Relaxed structures: CdN6

A uniaxial stress strained CdN6 along [100]. Positive strain is tensile. The atoms and the rest of the lattice relaxed, so that the only stress is the imposed one.

CdN6 (C2), relaxed in r2SCAN+SOC (our DFT code):
{"group": "C2", "cell": {"a": 13.943, "b": 5.421, "c": 5.435, "beta": 102.63}, "sites": [["Cd", "4c", 0.1416, 0.0095, 0.9872], ["N", "2a", 0, 0.3745, 0], ["N", "2a", 0, 0.5865, 0], ["N", "2a", 0, 0.8073, 0], ["N", "2b", 0, 0.1553, 0.5], ["N", "4c", 0.0847, 0.1585, 0.5862], ["N", "4c", 0.189, 0.712, 0.3682], ["N", "4c", 0.2088, 0.7121, 0.5839], ["N", "4c", 0.2272, 0.7126, 0.8103]]}

CdN6 (C2), relaxed in LDA (SIESTA):
{"group": "C2", "cell": {"a": 13.226, "b": 5.174, "c": 5.223, "beta": 98.27}, "sites": [["Cd", "4c", 0.1434, 0.0562, 0.9779], ["N", "2a", 0, 0.3639, 0], ["N", "2a", 0, 0.5934, 0], ["N", "2a", 0, 0.827, 0], ["N", "2b", 0, 0.168, 0.5], ["N", "4c", 0.0912, 0.171, 0.5605], ["N", "4c", 0.1838, 0.6837, 0.3487], ["N", "4c", 0.201, 0.6868, 0.5758], ["N", "4c", 0.2138, 0.6925, 0.8137]]}

CdN6 (C2), -2.4% uniaxial strain along [100], relaxed in r2SCAN (our DFT code):
{"group": "C2", "cell": {"a": 13.608, "b": 5.423, "c": 5.438, "beta": 101.17}, "sites": [["Cd", "4c", 0.1424, 0.0197, 0.9823], ["N", "2a", 0, 0.3775, 0], ["N", "2a", 0, 0.5895, 0], ["N", "2a", 0, 0.8097, 0], ["N", "2b", 0, 0.1596, 0.5], ["N", "4c", 0.0862, 0.1627, 0.5824], ["N", "4c", 0.1876, 0.7038, 0.3691], ["N", "4c", 0.2069, 0.7046, 0.5833], ["N", "4c", 0.2242, 0.7074, 0.8086]]}

CdN6 (C2), -2.4% uniaxial strain along [100], relaxed in PBEsol (our DFT code):
{"group": "C2", "cell": {"a": 13.562, "b": 5.527, "c": 5.541, "beta": 103.25}, "sites": [["Cd", "4c", 0.1431, 0.9973, 0.9847], ["N", "2a", 0, 0.3768, 0], ["N", "2a", 0, 0.5853, 0], ["N", "2a", 0, 0.8034, 0], ["N", "2b", 0, 0.1519, 0.5], ["N", "4c", 0.0861, 0.156, 0.6026], ["N", "4c", 0.1902, 0.7196, 0.3748], ["N", "4c", 0.2116, 0.7176, 0.5878], ["N", "4c", 0.2315, 0.7169, 0.8114]]}

CdN6 (C2), -2.4% uniaxial strain along [100], relaxed in r2SCAN+SOC (our DFT code):
{"group": "C2", "cell": {"a": 13.604, "b": 5.424, "c": 5.438, "beta": 101.15}, "sites": [["Cd", "4c", 0.1425, 0.0199, 0.9819], ["N", "2a", 0, 0.3783, 0], ["N", "2a", 0, 0.5903, 0], ["N", "2a", 0, 0.8105, 0], ["N", "2b", 0, 0.1597, 0.5], ["N", "4c", 0.0862, 0.1628, 0.5823], ["N", "4c", 0.1876, 0.7032, 0.3692], ["N", "4c", 0.2069, 0.7041, 0.5833], ["N", "4c", 0.2241, 0.7069, 0.8087]]}

CdN6 (C2), -2.4% uniaxial strain along [100], relaxed in LDA (SIESTA):
{"group": "C2", "cell": {"a": 12.916, "b": 5.185, "c": 5.229, "beta": 96.66}, "sites": [["Cd", "4c", 0.145, 0.0671, 0.9706], ["N", "2a", 0, 0.3689, 0], ["N", "2a", 0, 0.5983, 0], ["N", "2a", 0, 0.8309, 0], ["N", "2b", 0, 0.1676, 0.5], ["N", "4c", 0.0928, 0.1704, 0.5559], ["N", "4c", 0.183, 0.6768, 0.3517], ["N", "4c", 0.1997, 0.6806, 0.5773], ["N", "4c", 0.2111, 0.6885, 0.8141]]}

CdN6 (C2), -1.2% uniaxial strain along [100], relaxed in r2SCAN (our DFT code):
{"group": "C2", "cell": {"a": 13.773, "b": 5.427, "c": 5.436, "beta": 101.9}, "sites": [["Cd", "4c", 0.142, 0.014, 0.9852], ["N", "2a", 0, 0.3757, 0], ["N", "2a", 0, 0.5875, 0], ["N", "2a", 0, 0.8078, 0], ["N", "2b", 0, 0.1572, 0.5], ["N", "4c", 0.0854, 0.1603, 0.5846], ["N", "4c", 0.1884, 0.7085, 0.3684], ["N", "4c", 0.2081, 0.7089, 0.5834], ["N", "4c", 0.2259, 0.7105, 0.8092]]}

CdN6 (C2), -1.2% uniaxial strain along [100], relaxed in PBEsol (our DFT code):
{"group": "C2", "cell": {"a": 13.729, "b": 5.52, "c": 5.523, "beta": 103.73}, "sites": [["Cd", "4c", 0.1429, 0.9942, 0.987], ["N", "2a", 0, 0.3755, 0], ["N", "2a", 0, 0.5844, 0], ["N", "2a", 0, 0.8029, 0], ["N", "2b", 0, 0.1494, 0.5], ["N", "4c", 0.0855, 0.1534, 0.6026], ["N", "4c", 0.191, 0.7229, 0.3735], ["N", "4c", 0.2124, 0.7207, 0.5879], ["N", "4c", 0.2325, 0.7189, 0.8124]]}

CdN6 (C2), -1.2% uniaxial strain along [100], relaxed in r2SCAN+SOC (our DFT code):
{"group": "C2", "cell": {"a": 13.769, "b": 5.425, "c": 5.435, "beta": 101.89}, "sites": [["Cd", "4c", 0.1421, 0.0143, 0.9848], ["N", "2a", 0, 0.3763, 0], ["N", "2a", 0, 0.5882, 0], ["N", "2a", 0, 0.8086, 0], ["N", "2b", 0, 0.1575, 0.5], ["N", "4c", 0.0855, 0.1606, 0.5843], ["N", "4c", 0.1884, 0.7079, 0.3684], ["N", "4c", 0.2079, 0.7083, 0.5834], ["N", "4c", 0.2257, 0.7099, 0.8093]]}

CdN6 (C2), -1.2% uniaxial strain along [100], relaxed in LDA (SIESTA):
{"group": "C2", "cell": {"a": 13.067, "b": 5.177, "c": 5.223, "beta": 97.44}, "sites": [["Cd", "4c", 0.1443, 0.0625, 0.974], ["N", "2a", 0, 0.3671, 0], ["N", "2a", 0, 0.5966, 0], ["N", "2a", 0, 0.8298, 0], ["N", "2b", 0, 0.1678, 0.5], ["N", "4c", 0.092, 0.1706, 0.5575], ["N", "4c", 0.1836, 0.6796, 0.3503], ["N", "4c", 0.2004, 0.6831, 0.5767], ["N", "4c", 0.2122, 0.6899, 0.8141]]}

CdN6 (C2), +1.2% uniaxial strain along [100], relaxed in r2SCAN (our DFT code):
{"group": "C2", "cell": {"a": 14.104, "b": 5.416, "c": 5.439, "beta": 103.27}, "sites": [["Cd", "4c", 0.1412, 0.0053, 0.9894], ["N", "2a", 0, 0.3719, 0], ["N", "2a", 0, 0.5841, 0], ["N", "2a", 0, 0.8053, 0], ["N", "2b", 0, 0.1534, 0.5], ["N", "4c", 0.084, 0.1566, 0.5881], ["N", "4c", 0.1895, 0.7157, 0.3685], ["N", "4c", 0.2096, 0.7158, 0.5847], ["N", "4c", 0.2285, 0.7155, 0.8113]]}

CdN6 (C2), +1.2% uniaxial strain along [100], relaxed in PBEsol (our DFT code):
{"group": "C2", "cell": {"a": 14.062, "b": 5.489, "c": 5.506, "beta": 104.71}, "sites": [["Cd", "4c", 0.1421, 0.9894, 0.9905], ["N", "2a", 0, 0.3722, 0], ["N", "2a", 0, 0.5823, 0], ["N", "2a", 0, 0.8022, 0], ["N", "2b", 0, 0.1454, 0.5], ["N", "4c", 0.0842, 0.1494, 0.6031], ["N", "4c", 0.1918, 0.7283, 0.3728], ["N", "4c", 0.2132, 0.7259, 0.589], ["N", "4c", 0.2338, 0.7223, 0.8148]]}

CdN6 (C2), +1.2% uniaxial strain along [100], relaxed in r2SCAN+SOC (our DFT code):
{"group": "C2", "cell": {"a": 14.099, "b": 5.416, "c": 5.438, "beta": 103.26}, "sites": [["Cd", "4c", 0.1413, 0.0053, 0.9891], ["N", "2a", 0, 0.3727, 0], ["N", "2a", 0, 0.5849, 0], ["N", "2a", 0, 0.8061, 0], ["N", "2b", 0, 0.1534, 0.5], ["N", "4c", 0.0841, 0.1566, 0.5879], ["N", "4c", 0.1895, 0.7153, 0.3684], ["N", "4c", 0.2096, 0.7154, 0.5847], ["N", "4c", 0.2285, 0.7151, 0.8114]]}

CdN6 (C2), +1.2% uniaxial strain along [100], relaxed in LDA (SIESTA):
{"group": "C2", "cell": {"a": 13.369, "b": 5.171, "c": 5.224, "beta": 99.0}, "sites": [["Cd", "4c", 0.1426, 0.051, 0.9809], ["N", "2a", 0, 0.3613, 0], ["N", "2a", 0, 0.5908, 0], ["N", "2a", 0, 0.8248, 0], ["N", "2b", 0, 0.1679, 0.5], ["N", "4c", 0.0904, 0.171, 0.5631], ["N", "4c", 0.1841, 0.6869, 0.3478], ["N", "4c", 0.2017, 0.69, 0.5754], ["N", "4c", 0.2152, 0.6949, 0.8136]]}

CdN6 (C2), +2.4% uniaxial strain along [100], relaxed in r2SCAN (our DFT code):
{"group": "C2", "cell": {"a": 14.27, "b": 5.401, "c": 5.443, "beta": 103.9}, "sites": [["Cd", "4c", 0.1408, 0.0023, 0.991], ["N", "2a", 0, 0.37, 0], ["N", "2a", 0, 0.5828, 0], ["N", "2a", 0, 0.8047, 0], ["N", "2b", 0, 0.1518, 0.5], ["N", "4c", 0.0833, 0.1551, 0.5896], ["N", "4c", 0.1897, 0.7186, 0.3692], ["N", "4c", 0.21, 0.7185, 0.5859], ["N", "4c", 0.2294, 0.7173, 0.8128]]}

CdN6 (C2), +2.4% uniaxial strain along [100], relaxed in PBEsol (our DFT code):
{"group": "C2", "cell": {"a": 14.229, "b": 5.466, "c": 5.501, "beta": 105.17}, "sites": [["Cd", "4c", 0.1417, 0.9879, 0.9919], ["N", "2a", 0, 0.3701, 0], ["N", "2a", 0, 0.5812, 0], ["N", "2a", 0, 0.802, 0], ["N", "2b", 0, 0.1439, 0.5], ["N", "4c", 0.0836, 0.1479, 0.603], ["N", "4c", 0.1918, 0.7302, 0.3728], ["N", "4c", 0.2133, 0.7279, 0.5897], ["N", "4c", 0.2341, 0.7237, 0.8161]]}

CdN6 (C2), +2.4% uniaxial strain along [100], relaxed in r2SCAN+SOC (our DFT code):
{"group": "C2", "cell": {"a": 14.265, "b": 5.402, "c": 5.443, "beta": 103.88}, "sites": [["Cd", "4c", 0.1409, 0.0021, 0.9909], ["N", "2a", 0, 0.3707, 0], ["N", "2a", 0, 0.5834, 0], ["N", "2a", 0, 0.8052, 0], ["N", "2b", 0, 0.1516, 0.5], ["N", "4c", 0.0834, 0.1549, 0.5895], ["N", "4c", 0.1897, 0.7184, 0.3691], ["N", "4c", 0.2101, 0.7183, 0.5859], ["N", "4c", 0.2294, 0.7171, 0.8128]]}

CdN6 (C2), +2.4% uniaxial strain along [100], relaxed in LDA (SIESTA):
{"group": "C2", "cell": {"a": 13.521, "b": 5.173, "c": 5.226, "beta": 99.8}, "sites": [["Cd", "4c", 0.142, 0.0443, 0.9841], ["N", "2a", 0, 0.3586, 0], ["N", "2a", 0, 0.5878, 0], ["N", "2a", 0, 0.8221, 0], ["N", "2b", 0, 0.1675, 0.5], ["N", "4c", 0.0896, 0.1707, 0.5665], ["N", "4c", 0.1844, 0.6908, 0.3467], ["N", "4c", 0.2027, 0.6941, 0.5748], ["N", "4c", 0.2174, 0.6984, 0.8134]]}

CdN6 (C2), +2.4% uniaxial strain along [100], other dimensions held, relaxed in r2SCAN (our DFT code):
{"group": "C2", "cell": {"a": 14.275, "b": 5.412, "c": 5.447, "beta": 102.94}, "sites": [["Cd", "4c", 0.1409, 0.0042, 0.9906], ["N", "2a", 0, 0.3727, 0], ["N", "2a", 0, 0.585, 0], ["N", "2a", 0, 0.8065, 0], ["N", "2b", 0, 0.1477, 0.5], ["N", "4c", 0.0828, 0.151, 0.5887], ["N", "4c", 0.19, 0.7188, 0.3717], ["N", "4c", 0.2108, 0.7184, 0.5874], ["N", "4c", 0.2303, 0.718, 0.8134]]}

CdN6 (C2), +2.4% uniaxial strain along [100], other dimensions held, relaxed in PBEsol (our DFT code):
{"group": "C2", "cell": {"a": 14.231, "b": 5.51, "c": 5.518, "beta": 104.56}, "sites": [["Cd", "4c", 0.1421, 0.9869, 0.9919], ["N", "2a", 0, 0.3751, 0], ["N", "2a", 0, 0.5844, 0], ["N", "2a", 0, 0.8038, 0], ["N", "2b", 0, 0.1378, 0.5], ["N", "4c", 0.083, 0.1419, 0.6041], ["N", "4c", 0.1928, 0.7328, 0.3762], ["N", "4c", 0.2147, 0.7294, 0.5918], ["N", "4c", 0.2357, 0.7249, 0.817]]}

CdN6 (C2), +2.4% uniaxial strain along [100], other dimensions held, relaxed in r2SCAN+SOC (our DFT code):
{"group": "C2", "cell": {"a": 14.271, "b": 5.42, "c": 5.444, "beta": 102.96}, "sites": [["Cd", "4c", 0.141, 0.0037, 0.9904], ["N", "2a", 0, 0.3737, 0], ["N", "2a", 0, 0.5857, 0], ["N", "2a", 0, 0.807, 0], ["N", "2b", 0, 0.1474, 0.5], ["N", "4c", 0.0828, 0.1506, 0.5888], ["N", "4c", 0.1902, 0.7187, 0.3715], ["N", "4c", 0.2109, 0.7184, 0.5873], ["N", "4c", 0.2305, 0.718, 0.8135]]}

CdN6 (C2), +2.4% uniaxial strain along [100], other dimensions held, relaxed in LDA (SIESTA):
{"group": "C2", "cell": {"a": 13.538, "b": 5.174, "c": 5.225, "beta": 98.52}, "sites": [["Cd", "4c", 0.1419, 0.0487, 0.9826], ["N", "2a", 0, 0.3606, 0], ["N", "2a", 0, 0.59, 0], ["N", "2a", 0, 0.8242, 0], ["N", "2b", 0, 0.1636, 0.5], ["N", "4c", 0.089, 0.1668, 0.5643], ["N", "4c", 0.1847, 0.6899, 0.3509], ["N", "4c", 0.2035, 0.6929, 0.578], ["N", "4c", 0.2181, 0.6988, 0.8159]]}
